Relaxed structures: amorphous Mo70Al18W12

A learned potential made each cell by melting and quenching, and DFT then relaxed it at 0 K.

A cell of the glass, with its volume free (18 Al, 70 Mo and 12 W atoms), relaxed in r2SCAN:
100
Lattice="11.668 0 0 0 11.668 0 0 0 11.668" pbc="T T T"
W 3.886 6.068 0.022
Mo 7.181 0.065 0.055
Al 6.014 2.481 0.067
Al 9.415 1.223 0.283
W 11.388 2.932 0.356
Mo 2.027 4.149 0.466
Mo 10.275 7.658 0.513
Mo 7.536 9.145 0.78
Mo 4.997 9.909 0.832
Mo 3.67 2.386 1.204
Mo 6.489 4.909 1.277
Al 2.573 11.041 1.261
Mo 9.637 4.675 1.359
Mo 11.43 11.626 1.366
Mo 0.855 5.929 1.582
Mo 5.42 0.499 1.859
Mo 8.082 6.892 2.018
Al 5.47 7.556 1.972
Mo 2.855 8.244 1.966
Mo 0.377 9.058 2.006
Mo 1.185 1.753 2.281
Mo 7.466 2.497 2.287
W 8.377 0.027 2.481
Mo 3.854 5.628 2.512
Al 10.131 2.088 2.703
W 9.459 9.303 2.852
Al 10.612 6.763 2.987
Al 5.099 3.294 3.255
W 2.382 3.72 3.386
Mo 11.418 4.231 3.479
Mo 6.69 9.381 3.473
W 4.075 10.055 3.459
Mo 3.35 1.054 3.578
Mo 1.538 10.708 3.789
W 8.798 4.716 3.866
Mo 6.366 6.059 4.019
Mo 1.657 6.612 4.092
Mo 10.629 11.421 4.173
Mo 5.936 0.808 4.353
Al 11.625 8.662 4.586
Mo 8.813 7.484 4.673
Mo 4.453 7.657 4.695
Mo 0.582 1.756 4.913
Mo 8.714 1.891 4.945
W 3.903 4.984 5.128
Mo 7.901 10.969 5.114
Mo 6.569 3.52 5.393
Mo 10.851 6.107 5.529
W 1.267 4.388 5.747
Mo 3.649 2.519 5.762
Al 2.607 9.129 5.834
Al 5.294 10.241 5.845
Mo 6.967 8.207 6.044
Mo 9.745 9.69 6.049
Mo 2.987 0.169 6.194
Mo 8.067 5.365 6.343
Mo 0.552 10.753 6.343
W 10.287 3.515 6.352
Al 5.545 6.125 6.657
Mo 6.326 0.972 6.898
Al 2.753 6.74 6.854
Mo 9.844 0.638 7.089
Mo 0.335 7.878 7.131
W 0.926 2.096 7.388
Al 9.36 7.544 7.524
Mo 7.613 10.107 7.748
Mo 7.994 2.87 7.811
Mo 5.505 3.779 7.826
Mo 2.867 4.252 7.806
Mo 4.816 8.505 7.881
Mo 0.092 5.114 8.01
Mo 4.43 10.96 8.281
Mo 3.628 1.767 8.461
W 7.011 7.116 8.619
Mo 2.059 8.833 8.609
Mo 10.706 10.038 8.607
Al 9.048 5.146 8.821
Al 1.814 11.471 8.777
Mo 10.382 2.803 9.05
Al 4.521 6.115 9.088
Mo 8.572 0.336 9.407
Mo 6.257 1.506 9.368
Mo 1.987 6.004 9.607
Al 1.246 3.347 9.716
Mo 11.066 7.69 9.684
Mo 8.528 8.824 9.931
Mo 11.297 0.703 10.023
Al 6.112 9.984 9.987
Mo 6.44 4.682 10.238
Mo 3.972 3.636 10.292
Mo 3.615 8.918 10.543
Mo 11.077 5.204 10.699
Mo 4.28 0.314 10.845
Mo 8.453 3.326 10.898
Mo 0.758 10.14 10.879
Mo 5.958 7.461 10.955
Mo 8.462 6.286 11.101
Mo 1.897 1.348 11.247
Mo 1.362 7.714 11.408
Mo 9.89 10.253 11.581

A cell of the glass, with its volume free (18 Al, 70 Mo and 12 W atoms), relaxed in r2SCAN:
100
Lattice="11.668 0 0 0 11.668 0 0 0 11.668" pbc="T T T"
W 7.404 5.912 0.021
Mo 8.458 3.454 0.149
Al 0.82 10.932 0.139
Mo 10.8 1.59 0.251
Mo 6.319 8.375 0.251
Al 3.931 9.593 0.354
Al 8.289 0.73 0.674
W 4.053 6.972 0.74
Mo 5.513 4.285 0.894
Mo 10.19 5.581 0.896
Mo 11.014 8.724 0.905
Mo 5.835 11.362 1.1
Mo 8.265 9.776 1.308
Mo 4.261 1.972 1.358
Al 0.5 3.687 1.415
Mo 1.332 6.185 1.519
Mo 3.034 11.419 1.903
W 8.833 7.403 2.052
Mo 10.251 11.34 2.077
Mo 0.899 1.185 2.172
Mo 6.963 2.158 2.39
Mo 9.766 2.738 2.405
Al 2.908 3.954 2.382
Al 7.848 4.764 2.472
Mo 6.379 7.039 2.578
Mo 2.579 8.474 2.615
Mo 5.066 9.45 2.83
Mo 0.751 10.136 2.813
W 4.172 6.086 3.214
Al 11.426 7.466 3.195
Mo 7.408 11.163 3.256
Al 5.044 0.581 3.547
Mo 10.753 4.885 3.747
Mo 5.323 3.439 3.811
Mo 0.844 3.088 4.025
Mo 9.975 9.462 3.954
Mo 2.782 1.628 4.111
W 9.206 0.939 4.237
W 1.79 6.063 4.163
Mo 7.221 8.753 4.376
Mo 8.887 6.367 4.495
Mo 2.994 10.779 4.759
Mo 8.064 3.676 4.891
Mo 4.209 8.002 4.934
Mo 6.223 6.003 5.094
W 11.624 11.575 5.121
Mo 1.35 8.796 5.231
Mo 3.383 4.052 5.287
Mo 6.854 1.373 5.384
W 5.553 10.576 5.528
W 10.541 2.629 5.596
Mo 11.42 6.946 5.919
Mo 8.543 10.604 5.894
Al 4.263 1.49 6.321
Mo 0.902 4.337 6.291
Mo 8.669 7.95 6.448
Al 5.87 3.692 6.603
Mo 2.569 6.551 6.63
Mo 1.474 1.751 6.71
Mo 10.036 5.018 6.701
Al 10.84 9.488 6.767
Mo 6.245 8.695 7.17
W 7.673 5.623 7.265
Mo 3.546 8.979 7.276
Mo 1.36 10.851 7.31
Mo 10.344 0.414 7.432
Mo 8.403 2.807 7.382
Mo 5.07 6.352 7.564
Al 7.548 0.229 7.846
Mo 3.66 4.15 8.009
Al 1.055 8.193 8.015
Al 10.904 2.994 8.265
Al 5.025 10.931 8.279
Mo 10.145 7.326 8.441
Mo 0.637 5.482 8.499
Mo 5.725 1.776 8.617
Mo 8.777 9.702 8.554
Mo 3.006 1.089 8.765
Al 1.606 3.202 9.215
W 7.229 7.362 9.331
Mo 6.768 4.069 9.39
Mo 2.818 6.891 9.401
Mo 0.292 0.847 9.558
Mo 9.275 5.179 9.616
Mo 11.412 9.631 9.639
Mo 2.527 10.251 9.65
Mo 4.84 8.619 9.723
Mo 8.896 1.799 9.772
Al 5.048 5.795 10.262
Mo 7.02 10.621 10.256
Mo 4.153 3.127 10.372
W 11.614 6.76 10.601
Mo 4.332 0.243 10.732
Mo 11.212 3.838 10.741
Mo 9.782 10.928 10.807
Mo 9.112 8.085 10.942
Al 6.394 1.941 11.195
Mo 2.444 4.919 11.23
Mo 1.842 8.27 11.291
Mo 2.031 1.755 11.434

A cell of the glass, with its volume free (18 Al, 70 Mo and 12 W atoms), relaxed in r2SCAN:
100
Lattice="11.6577 0 0 0 11.6577 0 0 0 11.6577" pbc="T T T"
Mo 8.229 7.808 0.089
Mo 5.812 9.405 0.076
Mo 10.103 1.098 0.208
Mo 2.296 3.87 0.273
Mo 3.584 7.744 0.359
Mo 1.235 6.362 0.643
Mo 10.828 8.165 0.604
Al 4.68 5.181 0.804
Mo 5.4 0.309 0.921
Mo 11.519 3.582 0.855
Mo 0.756 0.502 1.151
Mo 7.324 5.584 1.353
Al 8.86 3.296 1.452
Al 1.333 9.399 1.577
Al 7.948 0.769 1.8
Mo 6.267 3.003 1.826
Mo 10.214 5.656 1.767
Mo 10.047 10.293 1.876
Mo 7.314 9.905 2.077
Mo 3.748 2.751 2.224
W 5.863 7.489 2.301
Mo 4.362 9.595 2.484
Mo 2.87 11.651 2.506
Al 8.748 7.551 2.638
Mo 10.41 1.348 2.754
Mo 2.884 7.25 2.801
W 1.244 5.146 3.03
Al 1.229 2.29 3.128
W 11.608 7.783 3.155
Mo 5.803 0.487 3.427
Mo 4.475 5.382 3.437
Mo 10.643 3.849 3.626
Mo 0.096 10.946 3.791
Mo 7.85 4.93 3.859
Mo 8.19 2.311 4.067
Mo 5.353 3.057 4.316
Mo 2.05 9.269 4.277
W 8.65 11.483 4.287
Mo 9.448 9.065 4.505
Mo 6.434 9.662 4.507
W 10.092 6.258 4.845
Mo 3.184 1.326 4.862
Mo 7.235 7.285 4.918
W 2.599 3.891 4.953
Mo 4.04 10.698 5.053
Mo 4.416 7.947 5.161
W 11.103 1.675 5.431
Mo 2.18 6.581 5.493
Mo 0.121 8.418 5.805
Mo 6.233 0.685 5.961
Al 9.481 3.783 5.971
W 4.939 5.446 5.958
Mo 0.328 4.754 6.242
Al 10.444 10.737 6.206
Mo 1.459 11.317 6.216
Mo 6.909 3.248 6.273
Mo 7.818 10.022 6.627
Mo 7.767 5.646 6.714
Mo 8.854 1.19 6.819
Mo 4.327 2.88 6.783
Mo 9.364 8.004 7.161
Mo 2.615 9.27 7.211
Mo 1.614 2.191 7.263
Mo 5.269 9.815 7.31
Mo 4.033 0.375 7.523
Mo 6.309 7.541 7.542
Al 2.686 4.764 7.58
Mo 3.722 7.135 7.934
Al 10.868 2.986 8.029
Mo 10.228 5.6 8.003
Al 11.436 0.436 8.152
W 0.221 9.446 8.174
Mo 0.943 6.819 8.291
W 8.239 3.591 8.458
Al 6.972 0.005 8.584
Mo 5.418 4.836 8.661
Mo 9.352 10.505 8.685
Mo 5.957 2.339 8.789
Al 2.107 11.374 9.247
Mo 3.144 2.639 9.25
Al 9.374 1.33 9.416
Mo 8.076 6.342 9.425
Mo 7.19 9.11 9.398
Mo 0.877 4.428 9.571
Al 4.259 9.014 9.657
Mo 10.111 8.364 9.772
Mo 4.787 0.061 10.076
Mo 3.179 5.717 10.126
Mo 0.53 1.921 10.262
W 1.601 8.534 10.356
Mo 9.762 3.674 10.536
Al 10.728 6.036 10.698
Mo 5.839 6.856 10.657
Mo 11.541 10.608 10.842
W 7.049 4.228 10.903
Mo 7.356 1.694 11.035
Al 4.836 2.817 11.201
Mo 8.278 10.803 11.184
Al 2.873 1.306 11.551
Mo 3.098 10.398 11.641

A cell of the glass, with its volume free (18 Al, 70 Mo and 12 W atoms), relaxed in r2SCAN:
100
Lattice="11.6588 0 0 0 11.6588 0 0 0 11.6588" pbc="T T T"
Mo 11.4 11.53 0.008
W 4.451 2.292 0.211
Mo 0.506 6.906 0.314
Al 6.388 10.495 0.534
Mo 2.097 3.862 0.678
Mo 8.33 4.823 0.713
Mo 9.605 2.226 0.829
Mo 3.771 10.731 0.927
W 5.052 5.054 1.006
Mo 4.543 8.088 1.137
Al 6.981 7.014 1.487
W 11.19 8.997 1.541
Mo 6.863 2.818 1.623
Mo 8.436 9.192 1.92
Al 8.039 0.424 2.034
Mo 11.51 4.558 2.005
Al 1.278 11.002 2.026
W 0.168 1.928 2.183
Al 2.055 8.412 2.17
Mo 2.762 1.416 2.34
Mo 2.716 5.821 2.333
Mo 9.626 6.534 2.293
Al 5.386 0.629 2.559
Mo 4.493 3.357 2.773
W 10.374 11.102 2.779
Mo 5.882 9.443 2.916
Mo 7.083 4.986 3.158
W 9.288 3.646 3.254
Mo 5.05 6.548 3.539
Al 3.429 10.692 3.51
W 1.987 3.601 3.746
Mo 0.519 6.793 3.742
Mo 7.491 7.501 4.134
Mo 7.849 10.663 4.228
Mo 9.604 1.347 4.318
Mo 6.888 2.195 4.253
W 9.854 8.551 4.264
Mo 0.656 9.613 4.267
Mo 3.369 8.149 4.44
Mo 0.917 0.656 4.629
Mo 3.69 1.571 4.801
Mo 9.833 5.778 4.853
Mo 11.347 3.579 4.999
Mo 4.58 4.042 5.26
Mo 2.509 5.711 5.263
Mo 5.557 11.454 5.263
Mo 7.262 4.701 5.604
Mo 5.603 8.909 5.582
Al 10.303 10.776 5.566
Mo 2.999 10.58 6.007
Al 1.472 8.017 6.225
Al 5.092 6.438 6.336
Mo 1.627 3.152 6.467
Mo 8.124 0.473 6.647
Mo 8.827 2.927 6.623
Mo 7.981 9.592 6.625
W 5.805 2.141 6.665
Mo 7.91 7.06 6.709
Mo 11.001 1.322 6.789
Mo 10.633 8.194 6.793
Mo 0.698 5.728 7.166
Mo 0.766 10.413 7.228
Mo 2.879 1.065 7.279
Mo 3.645 8.69 7.449
Mo 9.621 5.233 7.478
Mo 3.686 4.071 7.629
Mo 5.356 10.974 7.823
Mo 6.363 4.661 8.092
Mo 9.948 10.795 8.261
Mo 11.273 3.393 8.378
W 6.224 8.07 8.361
Al 7.301 1.878 8.725
Al 3.838 6.524 8.733
Al 8.917 8.516 8.939
Mo 4.747 2.03 9.028
Mo 1.633 8.023 9.019
Al 0.492 0.698 9.096
Al 10.928 6.799 9.243
Mo 2.63 10.857 9.281
Mo 7.271 10.726 9.408
Al 2.184 2.69 9.482
Mo 8.168 6.029 9.642
Mo 9.618 1.154 9.748
Mo 8.966 3.574 9.731
Mo 1.439 5.196 9.712
Mo 11.319 9.373 10.016
Mo 4.485 8.967 10.137
Mo 4.034 4.442 10.211
Al 4.899 11.609 10.436
Mo 5.757 6.393 10.608
Al 6.508 3.747 10.652
Mo 7.208 8.446 10.955
Mo 0.054 2.59 11.073
Mo 10.657 4.921 11.135
Mo 7.113 1.215 11.253
Mo 2.998 6.753 11.355
W 1.893 9.443 11.416
W 2.231 0.844 11.453
Mo 9.546 7.575 11.46
Mo 9.108 10.655 11.484

A cell of the glass, with its volume free (18 Al, 70 Mo and 12 W atoms), relaxed in r2SCAN:
100
Lattice="11.673 0 0 0 11.673 0 0 0 11.673" pbc="T T T"
Mo 10.977 9.348 0.007
Mo 7.448 1.515 0.265
Al 2.488 8.13 0.294
Mo 3.953 1.279 0.478
Mo 1.44 5.449 0.552
Mo 4.281 5.898 0.739
Mo 6.824 6.415 0.821
Mo 8.821 3.433 0.934
Mo 4.197 10.198 0.863
Al 0.059 0.005 1.052
Mo 5.736 3.392 1.192
Al 8.9 10.62 1.275
Mo 10.416 5.336 1.522
Mo 9.119 7.691 1.701
Mo 11.538 2.699 1.847
Mo 5.89 0.402 2.033
Al 2.721 3.654 2
Al 0.229 7.54 1.999
Mo 6.7 9.28 2.043
Mo 2.428 0.655 2.324
Mo 4.628 8.003 2.479
Mo 9.524 1.163 2.557
Al 2.053 9.531 2.659
Al 8.083 5.025 2.803
Mo 2.617 6.566 2.842
Mo 10.89 9.874 2.988
Mo 5.294 4.99 3.071
Mo 7.129 2.636 3.274
Mo 0.49 5.021 3.404
Mo 4.321 2.217 3.463
Al 7.043 7.133 3.631
Mo 0.185 0.513 3.71
W 4.421 10.621 3.707
Mo 7.579 11.331 3.801
Mo 9.883 6.731 3.943
Mo 10.108 3.504 4.09
Mo 8.7 9.141 4.149
Mo 1.42 2.676 4.235
W 2.998 4.66 4.696
Mo 3.389 8.334 4.924
Mo 5.688 0.954 5.123
Al 5.131 6.422 5.226
Al 1.162 6.873 5.158
Mo 6.19 9.27 5.235
Mo 1.349 10.334 5.226
W 8.475 1.772 5.34
Mo 10.036 11.238 5.336
Mo 2.848 0.768 5.354
Mo 7.605 4.767 5.422
Mo 5.108 3.61 5.786
Mo 10.737 8.481 5.832
Mo 10.199 5.872 6.216
W 0.131 1.345 6.396
Mo 0.605 4.349 6.438
Mo 7.755 7.258 6.409
Mo 4.223 10.402 6.696
Mo 9.734 3.344 6.933
Al 8.727 9.658 7.021
Mo 6.954 11.533 6.969
Mo 2.383 2.771 7.058
Mo 3.045 5.826 7.148
Mo 2.091 8.669 7.126
Mo 4.992 7.914 7.458
Mo 11.303 10.2 7.534
Mo 4.655 1.292 7.638
W 7.048 2.81 7.625
Mo 5.938 5.496 7.556
Mo 0.426 6.915 7.841
Mo 9.562 0.857 7.896
Mo 2.205 11.402 8.039
Al 8.34 5.228 8.152
W 4.327 3.835 8.548
Mo 9.695 7.76 8.719
Mo 6.657 9.559 8.702
Mo 10.745 5.046 8.797
W 0.014 2.501 8.874
Mo 7.439 0.617 9.319
W 1.647 4.498 9.379
Al 7.097 7.057 9.399
Mo 3.633 9.137 9.454
Mo 2.84 1.721 9.562
Mo 0.795 9.165 9.605
Al 9.443 10.399 9.625
W 0.183 0.09 9.698
Mo 8.938 3.087 9.665
Al 2.188 6.976 9.662
Mo 4.789 11.261 9.745
Mo 4.603 6.235 9.863
Al 5.504 2.123 10.152
Mo 6.648 4.467 10.289
Mo 8.962 5.708 10.847
W 11.375 6.869 10.86
Mo 9.927 1.197 11.117
Mo 3.632 3.797 11.131
Al 11.116 3.862 11.124
W 2.189 10.922 11.147
W 5.461 8.314 11.19
Mo 8.382 8.535 11.187
Al 6.746 10.649 11.386
Mo 1.394 2.149 11.549

A cell of the glass, with its volume free (18 Al, 70 Mo and 12 W atoms), relaxed in r2SCAN:
100
Lattice="11.6544 0 0 0 11.6544 0 0 0 11.6544" pbc="T T T"
Mo 1.692 7.134 0.128
W 9.79 10.466 0.296
Al 6.76 5.419 0.523
Al 2.599 4.756 0.705
Al 11.018 8.173 0.828
Al 2.99 11.297 0.772
Mo 6.958 9.905 0.911
Mo 5.398 0.883 1.172
Mo 4.362 6.691 1.18
Mo 0.465 0.962 1.273
Mo 5 3.56 1.446
Mo 11.643 5.573 1.495
Mo 7.676 2.956 1.89
Mo 9.078 5.745 1.953
Mo 6.748 7.674 1.966
W 2.046 8.827 1.957
W 9.468 0.593 2.162
Mo 10.335 3.218 2.234
Mo 3.413 1.725 2.52
Mo 1.373 3.302 2.516
W 9.072 9.167 2.492
Mo 4.61 9.857 2.51
Mo 11.444 10.238 2.834
Mo 6.99 0.138 2.988
Mo 6.301 5.314 3.117
Mo 1.999 6.212 3.246
Mo 11.254 7.347 3.288
Mo 1.952 11.454 3.389
Al 3.733 4.281 3.729
Mo 4.394 7.345 3.658
W 5.911 2.494 3.983
Al 8.547 7.12 3.96
Mo 11.203 1.539 4.104
Mo 6.682 9.379 4.078
Al 8.636 1.892 4.348
Mo 8.183 4.488 4.517
Mo 2.166 9.082 4.451
Mo 4.516 11.649 4.482
Mo 9.345 10.946 4.621
Mo 11.578 4.276 4.711
Al 1.977 2.041 4.841
Mo 11.014 8.938 5.302
Mo 6.54 7.063 5.514
Mo 0.83 6.755 5.61
Mo 5.391 4.822 5.706
Mo 0.299 11.397 5.677
W 7.124 11.508 5.844
Al 8.459 8.756 5.919
W 4.661 9.452 5.871
Mo 3.546 6.903 5.981
Mo 4.21 2.472 6.065
Mo 2.248 4.437 6.09
Mo 9.72 6.282 6.096
Mo 7.152 2.456 6.35
W 9.761 3.562 6.495
W 2.751 11.617 6.553
Mo 9.753 1.018 6.935
W 1.885 9.087 6.976
Mo 0.718 2.329 7.101
Al 7.535 5.063 7.148
Al 0.104 5.016 7.507
Mo 5.035 0.253 7.649
Mo 9.428 10.28 7.658
Mo 11.194 7.77 7.786
Mo 6.578 9.563 7.756
Al 5.497 7.045 7.932
Al 4.04 4.811 7.992
Mo 2.126 6.599 8.131
Mo 5.838 3.024 8.337
Mo 0.318 10.719 8.314
W 8.17 7.593 8.365
Mo 3.077 2.23 8.497
Mo 3.966 9.151 8.543
Mo 7.338 0.517 8.684
Mo 9.538 5.539 8.849
Mo 8.435 2.996 8.885
Mo 10.908 3.137 9.169
Mo 1.844 4.216 9.472
Mo 2.796 11.19 9.527
Mo 9.901 0.235 9.632
Mo 6.863 5.41 9.647
Al 1.488 8.645 9.623
Mo 10.419 8.812 9.923
Mo 0.927 1.334 9.966
Al 8.018 9.86 9.998
Al 4.93 1.358 10.209
Mo 11.631 6.095 10.191
Mo 3.811 6.569 10.199
Mo 5.503 10.539 10.272
Mo 6.091 8.005 10.457
W 4.518 4.048 10.554
Mo 6.962 2.95 11.022
Mo 8.569 7.452 11.34
Mo 9.294 4.591 11.378
Al 3.645 9.012 11.422
Mo 0.699 10.398 11.413
Mo 7.57 0.553 11.517
Mo 9.858 1.917 11.542
Mo 2.756 2.218 11.584
Al 0.33 3.464 11.634
